Relaxed crystal structures

TiN (Fm-3m), relaxed in revTPSS:
{"group": "Fm-3m", "cell": {"a": 4.231}, "sites": [["Ti", "4a", 0, 0, 0], ["N", "4b", 0.5, 0.5, 0.5]]}
